Relaxed structures from a DFT study of Fe on Ga's site at the As core of the 30° Shockley partial in GaAs (F-43m)

They can include metastable forms and reference structures, such as a clean host or a free molecule. Learned potentials proposed many of the starting structures, and made any amorphous part.

The defect in the dipole's cell (As288FeGa287, net moment 5 μB), relaxed in r2SCAN:
576
Lattice="21.4436 -19.6645 0.9696 20.3312 19.6645 -0.8532 0 0 16.0337" pbc="T T T"
As 12.495 9.409 -0.361
Ga 28.724 10.224 -0.287
As 17.195 6.133 -0.184
As 24.151 6.122 -0.152
Ga 19.517 6.941 -0.151
Ga 26.458 6.936 -0.206
As 19.489 9.394 -0.163
As 26.427 9.388 -0.209
Ga 14.831 10.217 -0.233
Ga 21.806 10.207 -0.157
As 14.857 12.677 -0.206
As 21.912 2.851 -0.072
Ga 17.26 3.682 -0.119
Ga 24.218 3.669 -0.098
As 21.806 12.661 -0.121
Ga 17.189 13.488 -0.131
Ga 24.116 13.478 -0.148
As 24.133 15.932 -0.069
Ga 22.024 0.399 0.044
As 17.254 15.944 -0.045
Ga 19.585 16.778 -0.018
As 12.963 -0.456 0.144
Ga 15.209 0.415 0.05
Ga 26.861 -2.858 0.236
Ga 12.968 -2.917 0.27
As 10.714 -3.872 0.436
As 31.644 -3.585 0.394
Ga 10.726 -6.289 0.463
Ga 31.624 -6.066 0.494
As 8.393 -7.006 0.597
Ga 6.094 -2.9 0.725
Ga 34.001 -2.807 0.861
As 6.144 -0.425 0.87
Ga 3.905 0.443 0.97
As 41.226 -0.423 1.101
Ga 38.936 0.412 1.161
As 4.22 2.886 1.206
As 34.163 -0.365 1.279
Ga 6.58 3.69 1.272
As 6.637 6.147 1.37
Ga 34.489 3.747 1.505
As 34.526 6.189 1.534
Ga 8.982 6.932 1.557
Ga 11.329 10.256 1.617
As 11.425 2.813 1.683
As 32.19 2.995 1.674
As 13.689 6.133 1.721
Ga 29.908 6.995 1.671
As 29.891 9.435 1.694
As 9.58 -0.617 1.797
Ga 13.742 3.677 1.797
Ga 27.679 3.677 1.849
As 27.622 6.134 1.79
Ga 16.018 6.947 1.805
As 16.002 9.403 1.785
As 22.962 9.388 1.843
Ga 18.327 10.214 1.839
Ga 25.271 10.201 1.805
As 25.263 12.652 1.837
As 18.431 2.856 1.909
As 25.382 2.855 1.91
Ga 20.744 3.67 1.919
As 20.679 6.123 1.861
Ga 22.992 6.935 1.853
As 18.341 12.67 1.875
Ga 20.661 13.487 1.895
As 23.218 -0.42 2.046
As 30.042 -0.408 1.954
Ga 25.519 0.402 2.008
As 20.709 15.943 1.98
Ga 23.024 16.777 1.965
As 16.274 -0.415 2.111
Ga 11.765 0.401 2.08
Ga 18.573 0.408 2.067
As 18.731 -16.789 2.208
Ga 21.042 -15.957 2.176
As 21.041 -3.685 2.187
Ga 16.4 -2.867 2.207
Ga 23.354 -2.871 2.19
As 21.106 -13.502 2.25
Ga 16.498 -12.669 2.31
Ga 23.426 -12.683 2.261
As 16.502 -10.219 2.332
As 23.45 -10.227 2.288
Ga 18.811 -9.405 2.288
Ga 25.774 -9.413 2.332
As 18.789 -6.953 2.27
As 25.767 -6.957 2.305
Ga 14.154 -6.158 2.346
Ga 21.1 -6.138 2.255
As 14.103 -3.705 2.293
As 28.052 -3.678 2.283
Ga 30.373 -2.821 2.32
Ga 28.093 -6.134 2.377
Ga 9.549 -3.012 2.409
Ga 32.17 0.654 2.376
As 30.45 -10.256 2.483
Ga 11.873 -9.438 2.46
As 11.858 -6.992 2.489
As 32.794 -6.933 2.535
Ga 7.234 -6.201 2.616
As 7.245 -3.757 2.674
Ga 35.136 -6.149 2.757
As 35.192 -3.691 2.843
Ga 7.493 0.419 2.763
Ga 37.548 -2.889 2.938
As 2.834 -0.423 2.98
Ga 0.549 0.421 3.038
As 37.791 -0.436 3.147
Ga 35.508 0.367 3.244
As 7.793 2.834 3.265
As 35.617 2.856 3.459
Ga 10.168 3.59 3.61
As 10.164 6.075 3.595
Ga 33.378 6.99 3.557
As 12.495 9.408 3.649
Ga 31.083 3.846 3.689
As 31.05 6.261 3.679
Ga 12.493 6.933 3.699
Ga 28.736 10.223 3.719
As 14.926 2.854 3.845
As 28.841 2.861 3.841
As 17.19 6.126 3.826
Ga 26.465 6.946 3.8
As 19.49 9.393 3.844
As 26.432 9.398 3.798
Ga 14.828 10.222 3.777
As 14.848 12.684 3.806
As 21.916 2.853 3.933
Ga 17.252 3.672 3.894
Ga 24.219 3.67 3.908
As 24.159 6.124 3.854
Ga 19.512 6.938 3.858
Ga 21.808 10.209 3.851
As 21.817 12.666 3.886
Ga 17.18 13.489 3.883
Ga 24.131 13.486 3.859
As 24.18 15.946 3.934
Ga 22.06 0.402 4.041
Ga 28.913 0.38 3.979
As 17.235 15.945 3.976
Ga 19.563 16.776 3.998
As 19.765 -0.418 4.061
As 26.627 -0.422 4.056
Ga 15.056 0.41 4.087
As 22.184 -16.782 4.174
Ga 17.578 -15.964 4.23
Ga 24.512 -15.951 4.186
As 17.572 -3.69 4.209
As 24.53 -3.692 4.218
Ga 19.875 -2.869 4.18
As 12.733 -0.436 4.2
As 17.639 -13.505 4.297
As 24.584 -13.496 4.269
Ga 19.949 -12.683 4.263
Ga 26.916 -12.683 4.333
As 19.965 -10.227 4.29
Ga 15.349 -9.412 4.347
Ga 22.281 -9.41 4.288
As 15.326 -6.964 4.335
As 22.265 -6.956 4.269
Ga 17.63 -6.142 4.275
Ga 24.586 -6.145 4.294
Ga 12.936 -2.886 4.292
Ga 26.848 -2.866 4.252
As 13.048 -10.238 4.432
As 26.951 -10.222 4.351
As 29.299 -6.932 4.408
As 31.661 -3.582 4.399
Ga 29.285 -9.405 4.46
Ga 10.67 -6.145 4.486
Ga 31.63 -6.065 4.5
As 10.634 -3.668 4.496
As 8.383 -6.994 4.605
Ga 6.167 -2.901 4.728
As 6.412 -0.437 4.828
Ga 34.042 -2.844 4.854
Ga 4.088 0.419 4.944
Ga 32.256 0.65 4.86
As 41.154 -0.424 5.131
Ga 38.866 0.415 5.204
As 4.248 2.876 5.205
As 34.38 -0.431 5.275
Ga 6.595 3.681 5.265
As 6.646 6.142 5.367
Ga 34.51 3.753 5.483
As 34.534 6.194 5.541
As 32.228 2.975 5.638
Ga 8.987 6.933 5.559
Ga 11.329 10.258 5.625
As 11.384 2.786 5.714
As 13.677 6.115 5.734
Ga 29.902 7.004 5.709
As 29.889 9.441 5.714
Ga 13.722 3.651 5.815
Ga 27.67 3.682 5.828
As 27.617 6.138 5.798
Ga 16.009 6.937 5.814
As 15.998 9.395 5.79
Ga 18.326 10.208 5.846
Ga 25.27 10.196 5.814
As 30.243 -0.351 5.948
As 18.438 2.857 5.915
As 25.374 2.855 5.919
Ga 20.749 3.67 5.926
As 20.682 6.123 5.868
Ga 22.994 6.934 5.858
As 22.961 9.386 5.851
As 25.258 12.646 5.851
As 18.344 12.664 5.88
Ga 20.664 13.486 5.898
Ga 18.594 0.408 6.04
Ga 25.481 0.401 6.046
As 20.719 15.943 5.978
Ga 23.035 16.781 5.957
As 16.303 -0.421 6.059
As 23.191 -0.423 6.074
As 18.716 -16.786 6.221
Ga 21.031 -15.955 6.188
As 21.038 -3.687 6.2
Ga 16.411 -2.873 6.204
Ga 23.349 -2.873 6.201
As 21.101 -13.499 6.261
Ga 16.504 -12.667 6.316
Ga 23.421 -12.676 6.272
As 16.503 -10.218 6.344
As 23.45 -10.22 6.297
Ga 18.811 -9.404 6.299
Ga 25.777 -9.405 6.343
As 18.787 -6.952 6.284
As 25.775 -6.947 6.313
Ga 14.161 -6.163 6.341
Ga 21.098 -6.139 6.267
As 14.12 -3.71 6.274
As 28.075 -3.659 6.288
Ga 30.401 -2.784 6.318
Ga 11.625 0.385 6.273
Ga 11.877 -9.448 6.438
As 11.867 -7.008 6.432
Ga 28.104 -6.12 6.384
As 30.451 -10.256 6.49
As 32.791 -6.931 6.546
Ga 7.229 -6.215 6.635
Ga 9.521 -3.009 6.618
As 7.225 -3.774 6.719
Ga 35.131 -6.146 6.777
As 35.177 -3.687 6.88
As 2.871 -0.416 6.92
Ga 37.528 -2.877 6.96
Ga 0.582 0.422 6.995
Ga 7.351 0.435 6.955
As 37.708 -0.418 7.204
As 9.517 -0.616 7.256
Ga 35.412 0.444 7.334
As 7.758 2.855 7.29
As 35.6 2.903 7.48
Ga 10.148 3.605 7.632
As 10.155 6.084 7.605
Ga 33.372 6.992 7.566
Ga 31.085 3.728 7.675
As 31.069 6.18 7.677
Ga 12.489 6.936 7.708
As 12.495 9.409 7.656
Ga 28.724 10.223 7.73
As 28.813 2.884 7.839
As 17.196 6.133 7.833
Ga 26.457 6.935 7.811
As 26.427 9.387 7.808
Ga 14.83 10.217 7.784
As 14.857 12.677 7.812
Ga 28.999 0.44 7.912
As 14.948 2.853 7.851
As 21.912 2.851 7.945
Ga 17.261 3.682 7.898
Ga 24.218 3.669 7.919
As 24.151 6.121 7.865
Ga 19.517 6.941 7.866
As 19.49 9.395 7.854
Ga 21.806 10.207 7.86
As 21.807 12.662 7.896
Ga 17.189 13.488 7.886
Ga 24.117 13.477 7.869
As 24.142 15.931 7.946
As 26.699 -0.41 8.032
As 17.255 15.944 7.973
Ga 19.587 16.778 8.002
As 19.723 -0.416 8.081
Ga 15.214 0.414 8.068
Ga 22.025 0.399 8.061
As 22.192 -16.783 8.173
Ga 17.579 -15.958 8.247
Ga 24.52 -15.954 8.184
As 17.563 -3.686 8.221
As 24.539 -3.684 8.224
Ga 19.867 -2.867 8.191
As 12.969 -0.457 8.159
As 17.638 -13.501 8.309
As 24.587 -13.498 8.269
Ga 19.949 -12.681 8.274
Ga 26.921 -12.693 8.335
As 19.968 -10.225 8.299
Ga 22.284 -9.408 8.298
As 15.314 -6.961 8.346
As 22.271 -6.953 8.277
Ga 17.62 -6.14 8.286
Ga 24.591 -6.139 8.301
Ga 12.991 -2.919 8.294
Ga 26.86 -2.858 8.252
As 13.029 -10.224 8.443
As 26.951 -10.229 8.358
Ga 15.338 -9.413 8.357
As 29.295 -6.935 8.418
As 31.644 -3.584 8.411
Ga 29.284 -9.409 8.467
Ga 10.732 -6.31 8.481
Ga 31.624 -6.066 8.512
As 10.764 -3.902 8.475
As 8.393 -7.008 8.614
Ga 6.105 -2.901 8.744
Ga 34.001 -2.806 8.878
As 6.142 -0.427 8.884
Ga 3.905 0.443 8.988
As 41.226 -0.423 9.119
Ga 38.936 0.412 9.179
As 4.22 2.886 9.222
As 34.163 -0.365 9.296
Ga 6.581 3.687 9.287
As 6.637 6.145 9.387
Ga 34.489 3.747 9.522
As 34.526 6.189 9.552
Ga 8.982 6.932 9.574
Ga 11.329 10.256 9.634
As 11.426 2.808 9.699
As 32.19 2.994 9.691
As 13.689 6.131 9.738
Ga 29.908 6.996 9.689
As 29.891 9.435 9.711
As 9.586 -0.632 9.782
Ga 13.741 3.675 9.814
As 27.622 6.134 9.807
Ga 16.018 6.946 9.822
As 16.002 9.403 9.802
Ga 25.272 10.201 9.821
As 18.432 2.857 9.926
As 25.382 2.855 9.927
Ga 20.745 3.671 9.936
Ga 27.679 3.677 9.866
As 20.68 6.123 9.878
Ga 22.993 6.936 9.87
As 22.962 9.389 9.86
Ga 18.328 10.214 9.856
As 18.342 12.67 9.893
As 25.266 12.653 9.853
Ga 20.662 13.488 9.912
As 30.042 -0.408 9.971
Ga 25.519 0.402 10.025
As 20.718 15.943 9.998
Ga 23.036 16.776 9.981
As 16.276 -0.415 10.129
As 23.218 -0.42 10.064
Ga 11.764 0.394 10.094
Ga 18.574 0.408 10.085
As 18.73 -16.788 10.225
Ga 21.042 -15.957 10.193
As 21.042 -3.685 10.205
Ga 16.414 -2.868 10.226
Ga 23.354 -2.871 10.207
As 21.106 -13.502 10.268
Ga 16.498 -12.669 10.328
Ga 23.426 -12.683 10.279
As 16.502 -10.219 10.35
As 23.449 -10.227 10.305
Ga 18.81 -9.405 10.306
Ga 25.774 -9.413 10.349
As 18.789 -6.953 10.288
As 25.767 -6.956 10.322
Ga 21.1 -6.138 10.272
As 14.126 -3.708 10.309
As 28.051 -3.678 10.3
Ga 30.373 -2.821 10.337
Ga 14.158 -6.161 10.362
Ga 28.093 -6.134 10.394
Ga 9.575 -3.028 10.415
Ga 32.17 0.654 10.393
As 30.45 -10.257 10.5
Ga 11.877 -9.445 10.48
As 11.866 -7.003 10.505
As 32.794 -6.933 10.552
Ga 7.237 -6.2 10.634
As 7.262 -3.757 10.691
Ga 35.136 -6.149 10.774
Ga 7.501 0.408 10.77
As 35.192 -3.691 10.86
Ga 37.548 -2.889 10.955
As 2.837 -0.424 10.998
Ga 0.552 0.42 11.056
As 37.791 -0.436 11.165
Ga 35.508 0.367 11.261
As 7.797 2.825 11.278
As 35.617 2.856 11.477
Ga 10.168 3.588 11.624
As 10.164 6.073 11.611
Ga 33.379 6.99 11.577
Ga 31.084 3.846 11.706
As 31.05 6.261 11.696
Ga 12.493 6.932 11.716
As 12.495 9.407 11.666
Ga 28.737 10.228 11.736
As 17.189 6.125 11.842
Ga 26.465 6.948 11.817
As 26.434 9.4 11.815
Ga 14.828 10.221 11.793
As 14.848 12.684 11.823
As 14.925 2.852 11.861
As 28.841 2.861 11.858
Ga 17.252 3.671 11.911
Ga 24.22 3.67 11.925
As 24.16 6.125 11.871
Ga 19.512 6.938 11.875
As 19.491 9.394 11.861
Ga 21.809 10.21 11.868
As 21.82 12.667 11.903
Ga 17.181 13.489 11.899
Ga 24.134 13.487 11.876
Ga 28.913 0.38 11.996
As 21.917 2.853 11.95
As 17.236 15.944 11.992
As 24.196 15.946 11.954
Ga 19.565 16.775 12.014
As 19.765 -0.417 12.08
As 26.627 -0.422 12.073
Ga 15.05 0.406 12.103
Ga 22.06 0.403 12.058
As 22.185 -16.782 12.191
Ga 17.578 -15.964 12.248
Ga 24.513 -15.952 12.203
As 17.576 -3.69 12.231
As 24.53 -3.692 12.235
Ga 19.877 -2.869 12.2
As 12.725 -0.441 12.218
As 17.639 -13.505 12.314
As 24.584 -13.497 12.286
Ga 19.949 -12.683 12.28
Ga 26.916 -12.684 12.35
As 19.965 -10.226 12.307
Ga 22.281 -9.41 12.306
As 22.265 -6.956 12.286
Ga 17.63 -6.142 12.293
Ga 24.585 -6.144 12.311
Ga 12.936 -2.896 12.292
Ga 26.848 -2.866 12.269
As 26.951 -10.222 12.368
Ga 15.349 -9.411 12.365
As 15.327 -6.963 12.354
As 29.298 -6.932 12.425
As 31.66 -3.582 12.416
As 13.049 -10.239 12.454
Ga 29.285 -9.405 12.476
Ga 10.678 -6.136 12.493
Ga 31.63 -6.065 12.517
As 10.636 -3.659 12.518
As 8.388 -6.988 12.623
Ga 6.194 -2.906 12.756
As 6.424 -0.439 12.846
Ga 34.041 -2.844 12.871
Ga 32.256 0.649 12.877
Ga 4.097 0.415 12.96
As 41.155 -0.424 13.148
Ga 38.867 0.415 13.221
As 4.25 2.873 13.22
As 34.38 -0.431 13.292
Ga 6.598 3.677 13.278
As 6.648 6.139 13.383
Ga 34.51 3.752 13.501
As 34.535 6.193 13.56
Ga 8.987 6.932 13.575
Ga 11.329 10.258 13.642
As 11.38 2.782 13.729
As 32.228 2.974 13.655
Ga 29.903 7.005 13.726
As 29.89 9.443 13.731
Ga 13.721 3.647 13.831
Ga 27.67 3.682 13.845
As 13.675 6.112 13.75
As 27.617 6.138 13.815
Ga 16.009 6.935 13.83
As 15.998 9.394 13.807
Ga 25.273 10.198 13.831
As 18.438 2.857 13.932
As 25.375 2.855 13.936
Ga 20.749 3.671 13.943
As 20.682 6.123 13.885
Ga 22.995 6.935 13.875
As 22.962 9.388 13.868
Ga 18.326 10.207 13.862
As 25.26 12.65 13.868
As 18.344 12.664 13.896
Ga 20.664 13.486 13.915
As 30.243 -0.351 13.965
As 20.721 15.943 13.992
Ga 23.037 16.781 13.97
As 16.299 -0.421 14.076
As 23.192 -0.423 14.091
Ga 18.591 0.408 14.057
Ga 25.482 0.401 14.064
As 18.716 -16.786 14.238
Ga 21.032 -15.955 14.205
As 21.038 -3.687 14.22
Ga 16.405 -2.873 14.222
Ga 23.35 -2.873 14.22
As 21.101 -13.5 14.277
Ga 16.504 -12.666 14.334
Ga 23.421 -12.676 14.288
As 23.45 -10.22 14.314
Ga 18.811 -9.404 14.317
As 18.787 -6.952 14.302
As 25.776 -6.947 14.33
Ga 21.098 -6.139 14.284
As 14.111 -3.708 14.289
As 28.075 -3.659 14.305
Ga 30.402 -2.784 14.335
Ga 11.609 0.377 14.295
As 16.503 -10.217 14.362
Ga 25.777 -9.406 14.359
As 11.863 -6.998 14.449
Ga 14.159 -6.16 14.358
Ga 28.104 -6.12 14.401
As 30.451 -10.257 14.506
Ga 11.876 -9.44 14.457
As 32.791 -6.931 14.563
Fe 9.532 -2.976 14.588
Ga 7.231 -6.204 14.654
Ga 35.131 -6.146 14.794
As 7.267 -3.759 14.761
As 35.177 -3.688 14.896
As 2.875 -0.417 14.934
Ga 37.528 -2.877 14.976
Ga 0.584 0.421 15.011
Ga 7.36 0.438 14.977
As 37.707 -0.418 15.22
As 9.511 -0.644 15.311
As 7.759 2.859 15.309
Ga 35.412 0.444 15.351
As 35.6 2.902 15.497
Ga 10.148 3.607 15.647
As 10.155 6.086 15.622
Ga 33.371 6.994 15.583
Ga 31.085 3.728 15.691
As 31.069 6.181 15.693
Ga 12.489 6.936 15.725
Ga 29 0.44 15.929
As 14.946 2.853 15.868
As 28.813 2.885 15.856
As 26.699 -0.41 16.049
As 19.722 -0.416 16.097
As 22.194 -16.783 16.19
Ga 24.522 -15.954 16.2
As 17.557 -3.686 16.24
As 24.54 -3.684 16.241
Ga 19.863 -2.867 16.209
Ga 17.579 -15.958 16.264
As 17.639 -13.501 16.326
As 24.588 -13.499 16.285
Ga 19.949 -12.682 16.291
As 19.969 -10.225 16.316
Ga 22.284 -9.408 16.315
As 22.271 -6.953 16.294
Ga 17.617 -6.139 16.304
Ga 24.592 -6.139 16.318
Ga 26.922 -12.694 16.351
As 26.952 -10.229 16.374
Ga 15.337 -9.411 16.374
As 15.311 -6.959 16.364
As 29.295 -6.935 16.434
As 13.028 -10.22 16.46
Ga 29.284 -9.409 16.483
